Relaxed structures from a DFT study of atomic Mo adsorbed on Mo(110) precovered with 4.5 CN per nm²

They can include metastable forms and reference structures, such as a clean host or a free molecule. Learned potentials proposed many of the starting structures, and made any amorphous part.

A slab (C5Mo65N5), relaxed in rev-vdW-DF2 with the first 32 atoms held:
75
Lattice="10.9074 0 0 -3.6358 10.2836 0 0 0 22.5" pbc="T T F"
Mo 0 0 6
Mo 2.727 0 6
Mo 5.454 0 6
Mo 8.181 0 6
Mo -0.909 2.571 6
Mo 1.818 2.571 6
Mo 4.545 2.571 6
Mo 7.272 2.571 6
Mo -1.818 5.142 6
Mo 0.909 5.142 6
Mo 3.636 5.142 6
Mo 6.363 5.142 6
Mo -2.727 7.713 6
Mo 0 7.713 6
Mo 2.727 7.713 6
Mo 5.454 7.713 6
Mo 0.909 1.285 8.226
Mo 3.636 1.285 8.226
Mo 6.363 1.285 8.226
Mo 9.089 1.285 8.226
Mo 0 3.856 8.226
Mo 2.727 3.856 8.226
Mo 5.454 3.856 8.226
Mo 8.181 3.856 8.226
Mo -0.909 6.427 8.226
Mo 1.818 6.427 8.226
Mo 4.545 6.427 8.226
Mo 7.272 6.427 8.226
Mo -1.818 8.998 8.226
Mo 0.909 8.998 8.226
Mo 3.636 8.998 8.226
Mo 6.363 8.998 8.226
Mo 4.548 2.588 10.421
Mo 9.995 2.556 10.407
Mo 0.929 5.172 10.432
Mo 3.655 5.169 10.446
Mo 2.73 7.707 10.393
Mo 8.177 7.713 10.421
Mo 7.251 10.243 10.44
Mo 4.519 10.254 10.447
Mo 5.434 0.006 10.509
Mo 1.821 2.578 10.48
Mo 7.29 2.572 10.542
Mo 6.38 5.148 10.49
Mo -0.005 7.724 10.494
Mo 5.455 7.713 10.499
Mo -0.91 10.271 10.465
Mo -1.804 5.127 10.559
Mo 0.899 1.183 12.62
Mo 9.211 1.361 12.64
Mo 0.016 3.807 12.617
Mo 2.766 3.879 12.637
Mo 4.508 6.43 12.636
Mo 1.809 6.475 12.603
Mo 7.32 6.522 12.649
Mo 3.586 8.967 12.594
Mo 6.333 1.339 12.7
Mo 3.668 1.364 12.697
Mo 5.404 3.827 12.656
Mo -0.941 6.46 12.715
Mo -1.789 9.001 12.677
Mo 0.948 8.976 12.674
Mo 6.375 9.023 12.659
Mo 8.158 3.893 12.882
C 7.633 0.357 13.965
C 6.806 4.877 14.026
C 0.392 5.54 14.009
N -0.386 9.877 14.05
N 5.041 9.893 14.034
N 9.497 2.944 14.121
N 5.756 5.615 14.075
C -0.298 2.281 14.272
N 1.257 4.608 14.297
C 2.488 0.61 14.382
Mo 1.767 2.526 14.572

A slab (C5Mo65N5), relaxed in rev-vdW-DF2 with the first 32 atoms held:
75
Lattice="10.9074 0 0 -3.6358 10.2836 0 0 0 22.5" pbc="T T F"
Mo 0 0 6
Mo 2.727 0 6
Mo 5.454 0 6
Mo 8.181 0 6
Mo -0.909 2.571 6
Mo 1.818 2.571 6
Mo 4.545 2.571 6
Mo 7.272 2.571 6
Mo -1.818 5.142 6
Mo 0.909 5.142 6
Mo 3.636 5.142 6
Mo 6.363 5.142 6
Mo -2.727 7.713 6
Mo 0 7.713 6
Mo 2.727 7.713 6
Mo 5.454 7.713 6
Mo 0.909 1.285 8.226
Mo 3.636 1.285 8.226
Mo 6.363 1.285 8.226
Mo 9.089 1.285 8.226
Mo 0 3.856 8.226
Mo 2.727 3.856 8.226
Mo 5.454 3.856 8.226
Mo 8.181 3.856 8.226
Mo -0.909 6.427 8.226
Mo 1.818 6.427 8.226
Mo 4.545 6.427 8.226
Mo 7.272 6.427 8.226
Mo -1.818 8.998 8.226
Mo 0.909 8.998 8.226
Mo 3.636 8.998 8.226
Mo 6.363 8.998 8.226
Mo 5.465 0.03 10.443
Mo -0.906 2.579 10.429
Mo 4.558 2.563 10.403
Mo 0.919 5.167 10.429
Mo -2.723 7.699 10.414
Mo 2.715 7.725 10.389
Mo 4.53 10.267 10.439
Mo 0.01 0.004 10.536
Mo 1.81 2.585 10.511
Mo 7.285 2.572 10.538
Mo 3.632 5.143 10.492
Mo 6.361 5.133 10.478
Mo 9.069 5.095 10.461
Mo 0.001 7.714 10.476
Mo 5.455 7.716 10.491
Mo -0.909 10.282 10.48
Mo 3.699 1.35 12.6
Mo 9.153 1.357 12.594
Mo 2.742 3.793 12.646
Mo 5.416 3.826 12.631
Mo 0.002 3.863 12.63
Mo -0.976 6.399 12.632
Mo 4.484 6.453 12.65
Mo 7.284 6.486 12.627
Mo 3.6 8.973 12.582
Mo 6.334 1.304 12.69
Mo 1.862 6.454 12.676
Mo -1.874 8.901 12.714
Mo 0.958 8.965 12.666
Mo 6.417 9.015 12.678
Mo 1.004 1.247 12.915
Mo 8.175 3.888 12.851
C 2.405 0.289 14.036
C 7.656 0.363 13.976
N 1.487 4.69 14.026
C 6.786 4.832 14.023
N 5.058 9.891 14.017
C -0.352 2.199 14.094
N 5.729 5.563 14.059
N 9.521 2.95 14.168
C 0.702 5.665 14.362
N -0.577 9.51 14.394
Mo 0.026 7.572 14.551
